Relaxed structures: Fr2RbLuF6

In Fr2RbLuF6, one F atom in 18 was replaced by O or Cl. All runs used one cell of 30 atoms, in which the atoms and the lattice relaxed.

O substituting for F in Fr2RbLuF6 (Fm-3m), 1 in 18, spin-polarized, relaxed in HSE06:
{"group": "Fmm2", "cell": {"a": 9.707, "b": 29.202, "c": 9.809}, "sites": [["F", "4a", 0, 0, 0.3877], ["F", "8c", 0, 0.0734, 0.1831], ["F", "8c", 0, 0.0939, 0.6633], ["F", "8c", 0, 0.166, 0.8859], ["F", "8c", 0, 0.1684, 0.4486], ["F", "8c", 0, 0.2403, 0.671], ["F", "8d", 0.2186, 0, 0.1498], ["F", "16e", 0.2203, 0.167, 0.6663], ["Fr", "8b", 0.25, 0.25, 0.4173], ["Fr", "16e", 0.2492, 0.0846, 0.4169], ["Lu", "4a", 0, 0, 0.1701], ["Lu", "8c", 0, 0.167, 0.6671], ["O", "4a", 0, 0, 0.9435], ["Rb", "4a", 0, 0, 0.6597], ["Rb", "8c", 0, 0.1665, 0.1673]]}

O substituting for F in Fr2RbLuF6 (Fm-3m), 1 in 18, spin-polarized, relaxed in PBEsol:
{"group": "Fmm2", "cell": {"a": 9.555, "b": 28.756, "c": 9.657}, "sites": [["F", "4a", 0, 0, 0.3897], ["F", "8c", 0, 0.0738, 0.1877], ["F", "8c", 0, 0.0931, 0.6652], ["F", "8c", 0, 0.1661, 0.8882], ["F", "8c", 0, 0.1684, 0.4466], ["F", "8c", 0, 0.2409, 0.6708], ["F", "8d", 0.2197, 0, 0.1409], ["F", "16e", 0.2223, 0.1668, 0.6662], ["Fr", "8b", 0.25, 0.25, 0.4178], ["Fr", "16e", 0.249, 0.0844, 0.9163], ["Lu", "4a", 0, 0, 0.1693], ["Lu", "8c", 0, 0.167, 0.6671], ["O", "4a", 0, 0, 0.9444], ["Rb", "4a", 0, 0, 0.6619], ["Rb", "8c", 0, 0.1664, 0.1677]]}

O substituting for F in Fr2RbLuF6 (Fm-3m), 1 in 18, spin-polarized, relaxed in r2SCAN:
{"group": "Fmm2", "cell": {"a": 9.613, "b": 28.918, "c": 9.711}, "sites": [["F", "4a", 0, 0, 0.3891], ["F", "8c", 0, 0.0737, 0.1843], ["F", "8c", 0, 0.0934, 0.6649], ["F", "8c", 0, 0.1662, 0.887], ["F", "8c", 0, 0.1681, 0.4472], ["F", "8c", 0, 0.2406, 0.67], ["F", "8d", 0.2195, 0, 0.1473], ["F", "16e", 0.2214, 0.1669, 0.6662], ["Fr", "8b", 0.25, 0.25, 0.4174], ["Fr", "16e", 0.2495, 0.0844, 0.9166], ["Lu", "4a", 0, 0, 0.1703], ["Lu", "8c", 0, 0.167, 0.6669], ["O", "4a", 0, 0, 0.944], ["Rb", "4a", 0, 0, 0.6609], ["Rb", "8c", 0, 0.1665, 0.1673]]}

O substituting for F in Fr2RbLuF6 (Fm-3m), 1 in 18, spin-polarized, relaxed in r2SCAN+D3(BJ)-ATM:
{"group": "Fmm2", "cell": {"a": 9.574, "b": 28.804, "c": 9.673}, "sites": [["F", "4a", 0, 0, 0.3897], ["F", "8c", 0, 0.0739, 0.1845], ["F", "8c", 0, 0.0932, 0.6647], ["F", "8c", 0, 0.1662, 0.8875], ["F", "8c", 0, 0.1682, 0.4467], ["F", "8c", 0, 0.2407, 0.67], ["F", "8d", 0.22, 0, 0.1468], ["F", "16e", 0.2219, 0.1668, 0.6663], ["Fr", "8b", 0.25, 0.25, 0.4174], ["Fr", "16e", 0.2493, 0.0843, 0.9166], ["Lu", "4a", 0, 0, 0.1704], ["Lu", "8c", 0, 0.167, 0.6669], ["O", "4a", 0, 0, 0.9436], ["Rb", "4a", 0, 0, 0.661], ["Rb", "8c", 0, 0.1665, 0.1673]]}

Cl substituting for F in Fr2RbLuF6 (Fm-3m), 1 in 18, relaxed in HSE06:
{"group": "Fmm2", "cell": {"a": 9.731, "b": 29.025, "c": 10.241}, "sites": [["Cl", "4a", 0, 0, 0.9489], ["F", "4a", 0, 0, 0.4059], ["F", "8c", 0, 0.0738, 0.2069], ["F", "8c", 0, 0.0949, 0.6318], ["F", "8c", 0, 0.1608, 0.8695], ["F", "8c", 0, 0.1752, 0.4485], ["F", "8c", 0, 0.241, 0.6828], ["F", "8d", 0.2186, 0, 0.205], ["F", "16e", 0.2202, 0.1679, 0.6607], ["Fr", "8b", 0.25, 0.25, 0.3942], ["Fr", "16e", 0.2405, 0.0881, 0.4106], ["Lu", "4a", 0, 0, 0.2025], ["Lu", "8c", 0, 0.1678, 0.6585], ["Rb", "4a", 0, 0, 0.6558], ["Rb", "8c", 0, 0.1663, 0.1537]]}

Cl substituting for F in Fr2RbLuF6 (Fm-3m), 1 in 18, relaxed in PBEsol:
{"group": "Fmm2", "cell": {"a": 9.59, "b": 28.554, "c": 10.082}, "sites": [["Cl", "4a", 0, 0, 0.9503], ["F", "4a", 0, 0, 0.4093], ["F", "8c", 0, 0.0746, 0.2092], ["F", "8c", 0, 0.0942, 0.6275], ["F", "8c", 0, 0.16, 0.8703], ["F", "8c", 0, 0.1759, 0.4452], ["F", "8c", 0, 0.2415, 0.6853], ["F", "8d", 0.2207, 0, 0.2096], ["F", "16e", 0.222, 0.1679, 0.6602], ["Fr", "8b", 0.25, 0.25, 0.391], ["Fr", "16e", 0.2399, 0.0882, 0.4106], ["Lu", "4a", 0, 0, 0.2042], ["Lu", "8c", 0, 0.1677, 0.6573], ["Rb", "4a", 0, 0, 0.6585], ["Rb", "8c", 0, 0.1662, 0.1519]]}

Cl substituting for F in Fr2RbLuF6 (Fm-3m), 1 in 18, relaxed in r2SCAN:
{"group": "Fmm2", "cell": {"a": 9.618, "b": 28.786, "c": 10.09}, "sites": [["Cl", "4a", 0, 0, 0.9444], ["F", "4a", 0, 0, 0.4035], ["F", "8c", 0, 0.0741, 0.2019], ["F", "8c", 0, 0.0944, 0.6408], ["F", "8c", 0, 0.164, 0.873], ["F", "8c", 0, 0.1728, 0.446], ["F", "8c", 0, 0.2415, 0.6731], ["F", "8d", 0.2204, 0, 0.2021], ["F", "16e", 0.2216, 0.168, 0.661], ["Fr", "8b", 0.25, 0.25, 0.4046], ["Fr", "16e", 0.2418, 0.0885, 0.4105], ["Lu", "4a", 0, 0, 0.1985], ["Lu", "8c", 0, 0.1679, 0.6594], ["Rb", "4a", 0, 0, 0.6528], ["Rb", "8c", 0, 0.1663, 0.1565]]}

Cl substituting for F in Fr2RbLuF6 (Fm-3m), 1 in 18, relaxed in r2SCAN+D3(BJ)-ATM:
{"group": "Fmm2", "cell": {"a": 9.59, "b": 28.708, "c": 10.04}, "sites": [["Cl", "4a", 0, 0, 0.9433], ["F", "4a", 0, 0, 0.4033], ["F", "8c", 0, 0.0742, 0.2012], ["F", "8c", 0, 0.0943, 0.641], ["F", "8c", 0, 0.1637, 0.8741], ["F", "8c", 0, 0.1729, 0.4455], ["F", "8c", 0, 0.2417, 0.6747], ["F", "8d", 0.2209, 0, 0.2011], ["F", "16e", 0.2219, 0.1681, 0.6612], ["Fr", "8b", 0.25, 0.25, 0.4039], ["Fr", "16e", 0.2417, 0.0884, 0.4109], ["Lu", "4a", 0, 0, 0.1977], ["Lu", "8c", 0, 0.1679, 0.6597], ["Rb", "4a", 0, 0, 0.6523], ["Rb", "8c", 0, 0.1662, 0.1563]]}
